Relaxed surfaces of FeBe12 (I4/mmm)

Miller indices refer to the conventional cell with roughly a = 7.2 Å, c = 4.1 Å. A slab's termination, or an adsorbate's site, needn't be the most stable one. Unless it was free, the lattice is the bulk crystal's, which may come from another functional.

A (111) slab (192 Be and 16 Fe atoms, net moment 1.4 μB), relaxed in r2SCAN:
208
Lattice="8.2693 0 0 -4.067 16.0308 0 0 0 26.901" pbc="T T F"
Fe 6.274 1.548 7.385
Be 2.022 0.991 7.636
Be 5.671 5.801 7.632
Be -0.039 9.111 7.64
Be 3.699 13.829 7.641
Be -1.016 4.012 7.723
Be 1.099 4.191 7.695
Be 2.543 5.893 7.697
Be -0.883 12.125 7.702
Be 0.401 13.933 7.702
Be -4.036 16 7.739
Be 0.065 16.014 7.729
Be 3.196 3.9 7.82
Be -1.849 7.877 7.779
Be 1.925 7.896 7.777
Be 1.223 11.973 7.788
Be -2.964 12.215 7.786
Be 3.983 2.014 7.998
Be 5.238 3.634 7.999
Be 1.919 10.066 8.024
Be 3.215 11.71 8.023
Be 0.113 2.151 8.141
Be 2.142 15.394 8.15
Be 4.143 7.35 8.234
Be -1.912 10.203 8.223
Fe 0.101 6.393 8.712
Fe -1.947 14.352 8.706
Be 2.01 2.614 9.161
Be 4.184 5.349 9.175
Be 0.016 10.659 9.192
Be 2.153 13.463 9.183
Be 3.196 8.974 9.311
Be 4.566 10.731 9.314
Be 3.149 0.737 9.423
Be 5.215 0.967 9.356
Be 6.579 2.718 9.354
Be 2.158 4.746 9.429
Be 6.284 4.78 9.412
Be 1.12 8.806 9.44
Be 0.149 12.76 9.428
Be 4.227 12.781 9.449
Be 1.075 0.513 9.548
Be 7.288 0.762 9.463
Be 5.273 8.765 9.466
Be 3.984 14.857 9.547
Be 5.984 6.838 9.555
Be -0.949 8.53 9.562
Be 0.084 4.127 9.679
Be 2.259 6.906 9.694
Be -1.92 12.144 9.698
Be 0.224 14.921 9.682
Fe 4.216 3.136 10.303
Fe 2.223 11.149 10.268
Be 0.058 2.191 10.744
Be 4.126 7.425 10.735
Be -1.975 10.205 10.737
Be 2.092 15.432 10.748
Be -0.947 5.808 10.92
Be 0.388 7.505 10.924
Be -2.972 13.814 10.925
Be -1.658 15.515 10.922
Be 2.131 1.545 11.04
Be 1.115 5.56 11.003
Be 5.257 5.566 11.042
Be 4.212 9.594 11.043
Be -0.908 13.58 11.012
Be 6.257 1.562 11.067
Be 0.088 9.56 11.062
Be 3.232 13.597 11.06
Be 1.859 3.613 11.165
Be 3.183 5.307 11.174
Be -0.16 11.638 11.177
Be 1.159 13.334 11.173
Be 4.195 0.928 11.359
Be 6.359 3.716 11.354
Be 2.165 8.955 11.366
Be 4.332 11.733 11.37
Fe -1.968 7.966 11.847
Fe -4.004 15.98 11.851
Be 0.002 4.197 12.329
Be 2.173 6.973 12.325
Be -2.02 12.214 12.337
Be 0.134 14.992 12.343
Be 3.178 2.596 12.525
Be 4.503 4.292 12.532
Be 1.152 10.608 12.537
Be 2.473 12.309 12.531
Be 1.112 2.341 12.646
Be 0.119 6.34 12.637
Be 4.241 6.358 12.645
Be -1.911 14.356 12.645
Be 5.247 2.347 12.663
Be -0.915 10.36 12.657
Be 3.22 10.366 12.664
Be 2.204 14.372 12.659
Be 5.992 0.402 12.776
Be 7.316 2.095 12.78
Be 3.975 8.421 12.77
Be 5.289 10.119 12.768
Be 2.242 0.481 12.939
Be 6.317 5.727 12.94
Be 0.203 8.5 12.949
Be 4.287 13.741 12.949
Fe 2.168 4.736 13.45
Fe 0.146 12.765 13.448
Be 4.13 0.994 13.971
Be 6.288 3.764 13.958
Be 2.11 9.007 13.953
Be 4.261 11.774 13.966
Be 0.378 1.074 14.126
Be 5.287 7.385 14.134
Be -1.668 9.085 14.131
Be 3.257 15.412 14.123
Be 0.098 3.135 14.249
Be -0.914 7.142 14.235
Be 3.221 7.144 14.248
Be -2.942 15.158 14.246
Be 4.217 3.149 14.259
Be -1.934 11.148 14.258
Be 2.189 11.168 14.261
Be 1.191 15.17 14.26
Be -0.164 5.201 14.369
Be 1.153 6.901 14.362
Be -2.199 13.214 14.369
Be -0.875 14.909 14.377
Be 2.169 2.515 14.556
Be 4.323 5.292 14.561
Be 0.133 10.542 14.573
Be 2.297 13.312 14.572
Fe 6.304 1.525 15.054
Fe 4.286 9.537 15.073
Be 2.173 0.551 15.543
Be 6.24 5.773 15.534
Be 0.139 8.557 15.537
Be 4.21 13.792 15.549
Be 1.141 4.174 15.732
Be 2.457 5.868 15.722
Be -0.879 12.203 15.729
Be 0.441 13.897 15.74
Be -0.925 3.919 15.845
Be 2.212 7.942 15.843
Be -3.964 15.953 15.833
Be 3.208 3.926 15.883
Be -1.912 7.917 15.858
Be -2.949 11.944 15.862
Be 1.19 11.953 15.885
Be 0.166 15.96 15.863
Be 3.964 1.993 15.987
Be 5.275 3.696 15.98
Be 1.915 10.003 15.974
Be 3.251 11.702 15.983
Be 0.214 2.073 16.16
Be 4.285 7.299 16.167
Be -1.817 10.077 16.166
Be 2.248 15.316 16.164
Fe 0.103 6.342 16.64
Fe -1.902 14.359 16.607
Be 2.077 2.582 17.221
Be 4.229 5.359 17.197
Be 0.051 10.596 17.18
Be 2.228 13.379 17.209
Be 3.254 8.988 17.333
Be 4.588 10.672 17.347
Be 7.355 0.711 17.442
Be 5.293 0.96 17.36
Be 6.583 2.648 17.352
Be 5.304 8.742 17.44
Be 1.152 0.502 17.549
Be 3.216 0.734 17.486
Be 2.152 4.75 17.464
Be 6.351 4.729 17.453
Be 1.188 8.704 17.46
Be 4.295 12.73 17.498
Be 0.15 12.76 17.467
Be 3.995 14.79 17.544
Be 6.017 6.778 17.594
Be -0.884 8.541 17.581
Be 0.149 4.049 17.724
Be 2.291 6.85 17.714
Be -1.881 12.157 17.731
Be 0.287 14.893 17.744
Fe 4.23 3.153 18.191
Fe 2.192 11.134 18.198
Be 0.164 2.115 18.746
Be 4.22 7.31 18.692
Be -1.842 10.15 18.678
Be 2.188 15.35 18.746
Be -0.913 5.791 18.899
Be 0.378 7.451 18.88
Be -2.937 13.882 18.909
Be -1.682 15.49 18.923
Be -0.907 13.606 19.042
Be 5.27 5.291 19.108
Be 1.083 5.551 19.078
Be 0.379 9.618 19.107
Be 4.173 9.624 19.125
Be 2.227 1.496 19.177
Be 6.355 1.49 19.166
Be 1.887 3.578 19.181
Be 3.193 5.375 19.177
Be -0.233 11.605 19.175
Be 1.208 13.331 19.181
Be 3.312 13.506 19.182
Be 4.354 0.483 19.262
Be 6.857 3.666 19.25
Be 2.348 8.427 19.251
Be 4.902 11.7 19.27
Fe -3.98 15.962 19.537

A (301) slab (240 Be and 20 Fe atoms), relaxed in r2SCAN with the first 100 atoms held:
260
Lattice="14.2445 0 0 0 14.3619 0 0 0 23.7256" pbc="T T F"
Be 2.369 0 10.094
Be 9.491 3.59 10.094
Be 2.369 7.181 10.094
Be 9.491 10.771 10.094
Fe 7.162 0 10.171
Be 11.954 0 10.247
Be 0.039 1.108 10.171
Be 3.6 1.795 10.171
Be 10.723 1.795 10.171
Be 7.162 2.482 10.171
Fe 0.039 3.59 10.171
Be 4.832 3.59 10.247
Be 7.162 4.699 10.171
Be 3.6 5.386 10.171
Be 10.723 5.386 10.171
Be 0.039 6.073 10.171
Fe 7.162 7.181 10.171
Be 11.954 7.181 10.247
Be 0.039 8.289 10.171
Be 3.6 8.976 10.171
Be 10.723 8.976 10.171
Be 7.162 9.663 10.171
Fe 0.039 10.771 10.171
Be 4.832 10.771 10.247
Be 7.162 11.88 10.171
Be 3.6 12.567 10.171
Be 10.723 12.567 10.171
Be 0.039 13.254 10.171
Be 9.701 0 10.454
Be 2.579 3.59 10.454
Be 9.701 7.181 10.454
Be 2.579 10.771 10.454
Be 5.391 1.525 11.204
Be 1.83 1.795 11.204
Be 8.952 1.795 11.204
Be 12.513 2.066 11.204
Be 12.513 5.115 11.204
Be 1.83 5.386 11.204
Be 8.952 5.386 11.204
Be 5.391 5.656 11.204
Be 5.391 8.706 11.204
Be 1.83 8.976 11.204
Be 8.952 8.976 11.204
Be 12.513 9.247 11.204
Be 12.513 12.296 11.204
Be 1.83 12.567 11.204
Be 8.952 12.567 11.204
Be 5.391 12.837 11.204
Be 1.081 0 11.955
Be 8.203 3.59 11.955
Be 1.081 7.181 11.955
Be 8.203 10.771 11.955
Fe 3.62 0 12.238
Be 13.072 0 12.161
Be 10.742 1.108 12.238
Be 0.059 1.795 12.238
Be 7.181 1.795 12.238
Be 3.62 2.482 12.238
Be 5.949 3.59 12.161
Fe 10.742 3.59 12.238
Be 3.62 4.699 12.238
Be 0.059 5.386 12.238
Be 7.181 5.386 12.238
Be 10.742 6.073 12.238
Fe 3.62 7.181 12.238
Be 13.072 7.181 12.161
Be 10.742 8.289 12.238
Be 0.059 8.976 12.238
Be 7.181 8.976 12.238
Be 3.62 9.663 12.238
Be 5.949 10.771 12.161
Fe 10.742 10.771 12.238
Be 3.62 11.88 12.238
Be 0.059 12.567 12.238
Be 7.181 12.567 12.238
Be 10.742 13.254 12.238
Be 8.413 0 12.315
Be 1.291 3.59 12.315
Be 8.413 7.181 12.315
Be 1.291 10.771 12.315
Be 6.159 0 12.521
Be 13.282 3.59 12.521
Be 6.159 7.181 12.521
Be 13.282 10.771 12.521
Be 1.849 1.525 13.272
Be 5.41 1.795 13.272
Be 12.533 1.795 13.272
Be 8.972 2.066 13.272
Be 8.972 5.115 13.272
Be 5.41 5.386 13.272
Be 12.533 5.386 13.272
Be 1.849 5.656 13.272
Be 1.849 8.706 13.272
Be 5.41 8.976 13.272
Be 12.533 8.976 13.272
Be 8.972 9.247 13.272
Be 8.972 12.296 13.272
Be 5.41 12.567 13.272
Be 12.533 12.567 13.272
Be 1.849 12.837 13.272
Be 9.428 1.22 7.099
Be 2.305 2.37 7.099
Be 2.311 4.818 7.102
Be 9.433 5.954 7.102
Be 9.428 8.401 7.099
Be 2.305 9.551 7.099
Be 2.311 11.999 7.102
Be 9.433 13.135 7.102
Be 12.1 1.209 7.184
Be 4.978 2.381 7.184
Be 4.97 4.808 7.183
Be 12.092 5.964 7.183
Be 12.1 8.39 7.184
Be 4.978 9.562 7.184
Be 4.97 11.989 7.183
Be 12.092 13.145 7.183
Be 5.716 -0.001 7.892
Be 0.023 1.805 7.882
Be 7.145 1.786 7.882
Be 12.838 3.592 7.892
Be 0.02 5.379 7.874
Be 7.142 5.392 7.874
Be 5.716 7.18 7.892
Be 0.023 8.986 7.882
Be 7.145 8.967 7.882
Be 12.838 10.773 7.892
Be 0.02 12.56 7.874
Be 7.142 12.573 7.874
Be 0.946 3.593 7.981
Be 8.596 3.592 7.976
Be 1.473 7.179 7.976
Be 8.068 7.179 7.981
Be 0.946 10.774 7.981
Be 8.596 10.773 7.976
Be 1.473 14.36 7.976
Be 8.068 14.36 7.981
Be 3.565 1.067 8.181
Be 10.687 2.523 8.181
Be 10.683 4.651 8.19
Be 3.56 6.121 8.19
Be 3.565 8.248 8.181
Be 10.687 9.704 8.181
Be 10.683 11.832 8.19
Be 3.56 13.302 8.19
Fe 10.741 0.008 8.388
Fe 3.619 3.582 8.388
Be 6.232 3.592 8.404
Fe 10.741 7.189 8.388
Be 13.354 7.179 8.404
Fe 3.619 10.763 8.388
Be 6.232 10.773 8.404
Be 13.354 14.36 8.404
Be 8.923 1.547 9.1
Be 5.405 1.789 9.112
Be 12.527 1.802 9.112
Be 1.801 2.043 9.1
Be 1.801 5.139 9.1
Be 5.409 5.398 9.115
Be 12.531 5.374 9.115
Be 8.924 5.632 9.1
Be 8.923 8.728 9.1
Be 5.405 8.97 9.112
Be 12.527 8.983 9.112
Be 1.801 9.224 9.1
Be 1.801 12.32 9.1
Be 5.409 12.579 9.115
Be 12.531 12.555 9.115
Be 8.924 12.813 9.1
Be 4.652 -0.001 9.896
Be 11.774 3.592 9.896
Be 4.652 7.18 9.896
Be 11.774 10.773 9.896
Be 11.837 0.006 14.009
Be 4.715 3.584 14.009
Be 11.837 7.187 14.009
Be 4.715 10.765 14.009
Be 9.419 0.013 14.21
Be 2.296 3.578 14.21
Fe 7.196 3.614 14.24
Fe 0.073 7.158 14.24
Be 9.419 7.194 14.21
Be 2.296 10.759 14.21
Fe 7.196 10.795 14.24
Fe 0.073 14.339 14.24
Be 7.196 1.127 14.346
Be 3.631 1.795 14.29
Be 10.753 1.795 14.29
Be 0.074 2.463 14.346
Be 3.628 5.34 14.328
Be 10.75 5.432 14.328
Be 7.196 8.308 14.346
Be 3.631 8.976 14.29
Be 10.753 8.976 14.29
Be 0.074 9.644 14.346
Be 3.628 12.52 14.328
Be 10.75 12.613 14.328
Be 11.988 3.602 14.447
Be 0.067 4.708 14.352
Be 7.189 6.064 14.352
Be 4.866 7.17 14.447
Be 11.988 10.783 14.447
Be 0.067 11.888 14.352
Be 7.189 13.245 14.352
Be 4.866 14.351 14.447
Be 9.68 3.6 14.587
Be 2.558 7.171 14.587
Be 9.68 10.781 14.587
Be 2.558 14.352 14.587
Be 12.53 1.532 15.413
Be 1.922 1.835 15.45
Be 9.044 1.755 15.45
Be 5.408 2.058 15.413
Be 5.412 5.141 15.422
Be 12.535 5.63 15.422
Be 12.53 8.713 15.413
Be 9.044 8.936 15.45
Be 1.922 9.016 15.45
Be 5.408 9.239 15.413
Be 5.412 12.322 15.422
Be 12.535 12.811 15.422
Be 1.915 5.338 15.46
Be 9.038 5.433 15.46
Be 1.915 12.519 15.46
Be 9.038 12.614 15.46
Be 8.122 0.006 16.044
Fe 10.768 0.062 16.042
Fe 3.646 3.529 16.042
Be 1 3.585 16.044
Be 8.122 7.187 16.044
Fe 10.768 7.243 16.042
Fe 3.646 10.71 16.042
Be 1 10.766 16.044
Be 5.982 0.005 16.299
Be 3.729 1.057 16.288
Be 10.852 2.533 16.288
Be 13.104 3.585 16.299
Be 10.862 4.588 16.26
Be 3.74 6.183 16.26
Be 5.982 7.186 16.299
Be 3.729 8.238 16.288
Be 10.852 9.714 16.288
Be 13.104 10.766 16.299
Be 10.862 11.769 16.26
Be 3.74 13.364 16.26
Be 0.122 1.77 16.488
Be 7.244 1.821 16.488
Be 6.216 3.601 16.515
Be 8.541 3.594 16.487
Be 0.122 5.397 16.489
Be 7.244 5.375 16.489
Be 1.419 7.178 16.487
Be 13.339 7.171 16.515
Be 0.122 8.951 16.488
Be 7.244 9.002 16.488
Be 6.216 10.781 16.515
Be 8.541 10.775 16.487
Be 0.122 12.578 16.489
Be 7.244 12.556 16.489
Be 1.419 14.359 16.487
Be 13.339 14.352 16.515

A (111) slab (96 Be and 8 Fe atoms, net moment 1.3 μB), relaxed in r2SCAN with the first 39 atoms held:
104
Lattice="8.2693 0 0 2.0335 8.0154 0 0 0 26.4087" pbc="T T F"
Be 2.408 0.508 10.938
Be 1.084 2.21 10.938
Be 3.152 2.452 11.058
Be 7.286 2.452 11.058
Be 4.168 6.46 11.058
Be 8.303 6.46 11.058
Be 5.219 2.694 11.178
Be 3.895 4.396 11.178
Be 8.391 4.304 11.363
Be 6.236 7.075 11.363
Fe 0.068 0.053 11.855
Be 4.202 1.045 12.348
Be 2.047 3.816 12.348
Be 6.543 3.724 12.533
Be 5.219 5.426 12.533
Be 2.135 1.661 12.653
Be 6.27 1.661 12.653
Be 3.152 5.669 12.653
Be 7.286 5.669 12.653
Be 9.354 5.911 12.773
Be 8.03 7.613 12.773
Be 8.337 2.277 12.958
Be 4.257 7.521 12.958
Fe 4.202 3.269 13.451
Be 8.337 4.262 13.943
Be 6.181 7.033 13.943
Be 7.32 0.627 14.128
Be 2.408 6.941 14.128
Be 1.118 0.87 14.248
Be 5.253 0.87 14.248
Be 2.135 4.878 14.248
Be 6.27 4.878 14.248
Be 3.186 1.112 14.368
Be 1.862 2.814 14.368
Be 6.358 2.722 14.553
Be 4.202 5.493 14.553
Fe 8.337 6.486 15.046
Be 8.282 2.234 15.538
Be 4.202 7.479 15.538
Fe 8.316 6.469 7.386
Be 7.825 2.199 7.649
Be 4.056 7.044 7.649
Be 0.031 0.024 7.748
Be 4.129 0.018 7.742
Be 4.489 2.1 7.717
Be 3.14 3.835 7.717
Be 1.033 3.998 7.742
Be 5.242 4.078 7.836
Be 7.284 4.365 7.991
Be 6.022 5.987 7.991
Be 6.219 0.643 8.158
Be 2.152 5.87 8.158
Fe 2.132 1.659 8.703
Be 6.224 2.596 9.164
Be 4.047 5.394 9.164
Be 8.31 3.247 9.438
Be 4.198 3.266 9.449
Be 8.616 5.298 9.356
Be 7.254 7.048 9.356
Be 5.191 7.257 9.438
Be 9.325 7.255 9.463
Be 8.044 1.173 9.559
Be 3.115 7.508 9.559
Be 4.278 1.104 9.697
Be 2.122 3.875 9.697
Fe 6.25 4.862 10.291
Be 6.162 0.6 10.746
Be 2.097 5.826 10.746
Be 4.496 2.141 15.719
Be 3.181 3.831 15.719
Be 4.242 0.068 15.839
Be 1.109 4.095 15.839
Be 0.114 0.089 15.855
Be 5.247 4.082 15.855
Be 7.31 4.319 15.968
Be 5.984 6.023 15.968
Be 6.313 0.708 16.168
Be 2.239 5.945 16.168
Fe 2.137 1.663 16.628
Be 6.275 2.653 17.173
Be 4.114 5.43 17.173
Be 8.634 5.361 17.331
Be 7.319 7.051 17.331
Be 9.367 7.287 17.44
Be 4.207 3.273 17.455
Be 8.384 3.295 17.455
Be 5.255 7.316 17.455
Be 8.045 1.239 17.58
Be 3.179 7.494 17.58
Be 4.337 1.161 17.698
Be 2.191 3.918 17.698
Fe 6.269 4.877 18.193
Be 6.26 0.702 18.694
Be 2.22 5.895 18.694
Be 2.416 0.55 18.872
Be 1.128 2.207 18.872
Be 3.131 2.436 19.041
Be 7.31 2.727 19.107
Be 4.441 6.415 19.107
Be 8.23 6.403 19.124
Be 5.237 2.648 19.166
Be 3.855 4.425 19.166
Be 8.963 4.341 19.251
Be 6.412 7.621 19.251

A (310) slab (240 Be and 20 Fe atoms, net moment 0.2 μB), relaxed in r2SCAN with the first 104 atoms held:
260
Lattice="8.2014 0 0 0 22.7081 0 0 0 25.4941" pbc="T T F"
Be 0 8.298 10.703
Be 4.101 8.298 10.703
Be 2.05 19.652 10.703
Be 6.151 19.652 10.703
Fe 2.05 4.542 10.787
Fe 6.151 4.542 10.787
Be 1.025 10.219 10.787
Be 3.076 10.219 10.787
Be 5.126 10.219 10.787
Be 7.176 10.219 10.787
Fe 0 15.896 10.787
Fe 4.101 15.896 10.787
Be 1.025 21.573 10.787
Be 3.076 21.573 10.787
Be 5.126 21.573 10.787
Be 7.176 21.573 10.787
Be 0 0.785 10.871
Be 4.101 0.785 10.871
Be 2.05 12.139 10.871
Be 6.151 12.139 10.871
Be 0 3.095 11.269
Be 4.101 3.095 11.269
Be 2.05 14.449 11.269
Be 6.151 14.449 11.269
Be 2.05 2.187 11.572
Be 6.151 2.187 11.572
Be 2.05 8.601 11.612
Be 6.151 8.601 11.612
Be 0 13.541 11.572
Be 4.101 13.541 11.572
Be 0 19.955 11.612
Be 4.101 19.955 11.612
Be 1.025 6.812 11.923
Be 3.076 6.812 11.923
Be 5.126 6.812 11.923
Be 7.176 6.812 11.923
Be 1.025 18.167 11.923
Be 3.076 18.167 11.923
Be 5.126 18.167 11.923
Be 7.176 18.167 11.923
Be 0 5.024 12.234
Be 4.101 5.024 12.234
Be 2.05 16.378 12.234
Be 6.151 16.378 12.234
Be 2.05 0.084 12.273
Be 6.151 0.084 12.273
Be 0 11.438 12.273
Be 4.101 11.438 12.273
Be 2.05 10.53 12.576
Be 6.151 10.53 12.576
Be 0 21.884 12.576
Be 4.101 21.884 12.576
Be 0 1.486 12.974
Be 4.101 1.486 12.974
Be 2.05 12.84 12.974
Be 6.151 12.84 12.974
Be 1.025 3.406 13.058
Be 3.076 3.406 13.058
Be 5.126 3.406 13.058
Be 7.176 3.406 13.058
Be 2.05 5.327 13.142
Be 6.151 5.327 13.142
Fe 0 9.083 13.058
Fe 4.101 9.083 13.058
Be 1.025 14.76 13.058
Be 3.076 14.76 13.058
Be 5.126 14.76 13.058
Be 7.176 14.76 13.058
Be 0 16.681 13.142
Be 4.101 16.681 13.142
Fe 2.05 20.437 13.058
Fe 6.151 20.437 13.058
Be 2.05 7.637 13.54
Be 6.151 7.637 13.54
Be 0 18.991 13.54
Be 4.101 18.991 13.54
Be 0 6.728 13.843
Be 4.101 6.728 13.843
Be 2.05 18.082 13.843
Be 6.151 18.082 13.843
Be 2.05 1.789 13.882
Be 6.151 1.789 13.882
Be 0 13.143 13.882
Be 4.101 13.143 13.882
Be 1.025 0 14.193
Be 3.076 0 14.193
Be 5.126 0 14.193
Be 7.176 0 14.193
Be 1.025 11.354 14.193
Be 3.076 11.354 14.193
Be 5.126 11.354 14.193
Be 7.176 11.354 14.193
Be 0 4.626 14.544
Be 4.101 4.626 14.544
Be 2.05 9.565 14.504
Be 6.151 9.565 14.504
Be 2.05 15.98 14.544
Be 6.151 15.98 14.544
Be 0 20.919 14.504
Be 4.101 20.919 14.504
Be 2.05 3.717 14.847
Be 6.151 3.717 14.847
Be 0 15.071 14.847
Be 4.101 15.071 14.847
Be 4.092 11.013 7.263
Be 6.16 22.367 7.263
Be 3.076 9.213 7.365
Be 5.119 9.219 7.37
Be 1.096 9.36 7.408
Be 7.1 9.365 7.408
Be 5.133 20.573 7.37
Be 7.176 20.567 7.365
Be 0.954 20.714 7.408
Be 3.152 20.719 7.408
Be 2.049 7.41 7.744
Be 6.147 7.406 7.743
Be 0.002 18.764 7.744
Be 4.104 18.76 7.743
Be 4.111 2.15 7.838
Be 8.187 2.157 7.83
Be 2.065 13.511 7.83
Be 6.141 13.504 7.838
Be 2.046 1.029 8.053
Be 6.152 1.465 8.094
Be 0.005 12.384 8.053
Be 4.1 12.819 8.094
Be 2.05 3.604 8.344
Be 0 14.959 8.344
Be 6.148 3.644 8.371
Be 1.053 5.623 8.415
Be 3.04 5.609 8.428
Be 7.145 5.621 8.439
Be 8.196 7.677 8.447
Be 4.104 14.998 8.371
Be 0.997 16.977 8.415
Be 3.107 16.975 8.439
Be 7.211 16.963 8.428
Be 2.055 19.031 8.447
Be 5.16 5.611 8.451
Be 4.096 7.586 8.542
Be 5.091 16.965 8.451
Be 6.155 18.94 8.542
Fe 2.114 11.335 8.755
Fe 6.078 11.323 8.754
Fe 4.174 22.677 8.754
Fe 8.138 22.689 8.755
Be 8.199 10.183 8.9
Be 2.053 21.537 8.9
Be 4.103 9.915 9.032
Be 6.149 21.269 9.032
Be 0.024 4.009 9.236
Be 4.082 4.003 9.239
Be 2.026 15.363 9.236
Be 6.17 15.357 9.239
Be 2.053 9.036 9.308
Be 6.152 9.035 9.307
Be 4.1 20.39 9.307
Be 8.199 20.39 9.308
Be 1.026 2.213 9.62
Be 3.073 2.214 9.623
Be 1.025 13.567 9.62
Be 7.179 13.568 9.623
Be 5.123 2.257 9.677
Be 7.177 2.261 9.675
Be 3.074 13.615 9.675
Be 5.129 13.611 9.677
Be 6.15 0.471 9.97
Be 2.047 6.927 9.954
Be 6.155 6.932 9.959
Be 4.102 11.825 9.97
Be 0.003 18.281 9.954
Be 4.097 18.286 9.959
Be 2.051 0.502 10.089
Be -0.001 11.856 10.089
Be 0.005 5.894 10.276
Be 4.095 5.905 10.27
Be 2.045 17.248 10.276
Be 6.156 17.259 10.27
Be 2.044 6.016 15.126
Be 6.157 6.02 15.126
Be 0.007 17.371 15.126
Be 4.095 17.374 15.126
Fe 4.099 2.29 15.272
Fe 8.198 2.281 15.294
Fe 2.054 13.635 15.294
Fe 6.153 13.644 15.272
Be 1.033 7.943 15.362
Be 3.057 7.942 15.372
Be 5.135 7.96 15.385
Be 7.159 7.959 15.391
Be 1.017 19.297 15.362
Be 3.092 19.314 15.391
Be 5.117 19.314 15.385
Be 7.195 19.296 15.372
Be 0.031 9.887 15.514
Be 4.068 9.888 15.503
Be 2.02 21.241 15.514
Be 6.184 21.242 15.503
Be 2.051 0.903 15.855
Be 6.147 0.901 15.852
Be 4.104 12.255 15.852
Be 8.2 12.257 15.855
Be 4.1 6.339 16.063
Be 8.198 6.337 16.07
Be 6.153 11.224 16.13
Be 2.053 17.691 16.07
Be 6.152 17.693 16.063
Be 4.099 22.578 16.13
Be 2.053 11.218 16.216
Be 8.198 22.572 16.216
Be 1.03 4.609 16.47
Be 3.071 4.619 16.458
Be 5.133 4.623 16.464
Be 7.175 4.599 16.467
Be 1.02 15.963 16.47
Be 3.077 15.953 16.467
Be 5.118 15.977 16.464
Be 7.181 15.973 16.458
Be 2.065 2.826 16.832
Be 6.123 2.823 16.831
Be 4.128 14.177 16.831
Be 8.187 14.18 16.832
Be 2.04 9.066 16.934
Be 0.01 20.42 16.934
Be 6.143 9.108 16.986
Be 4.109 20.462 16.986
Fe 2.042 6.718 17.235
Fe 6.145 6.692 17.238
Fe 4.107 18.046 17.238
Fe 0.008 18.072 17.235
Be 0.007 8.075 17.336
Be 4.096 8.066 17.334
Be 2.043 19.43 17.336
Be 6.156 19.42 17.334
Be 4.195 10.614 17.517
Be 8.143 10.613 17.534
Be 2.109 21.967 17.534
Be 6.057 21.968 17.517
Be 0.986 1.249 17.658
Be 3.074 1.212 17.733
Be 5.099 1.212 17.712
Be 7.189 1.243 17.685
Be 4.093 3.208 17.714
Be 8.199 3.188 17.744
Be 1.065 12.603 17.658
Be 3.063 12.597 17.685
Be 5.152 12.567 17.712
Be 7.177 12.566 17.733
Be 2.053 14.542 17.744
Be 6.159 14.562 17.714
Be 4.092 5.694 18.053
Be 8.2 5.686 18.056
Be 2.052 17.04 18.056
Be 6.16 17.048 18.053
Be 2.065 4.599 18.261
Be 6.159 4.591 18.268
Be 6.166 10.833 18.331
Be 4.093 15.945 18.268
Be 8.187 15.954 18.261
Be 4.086 22.187 18.331
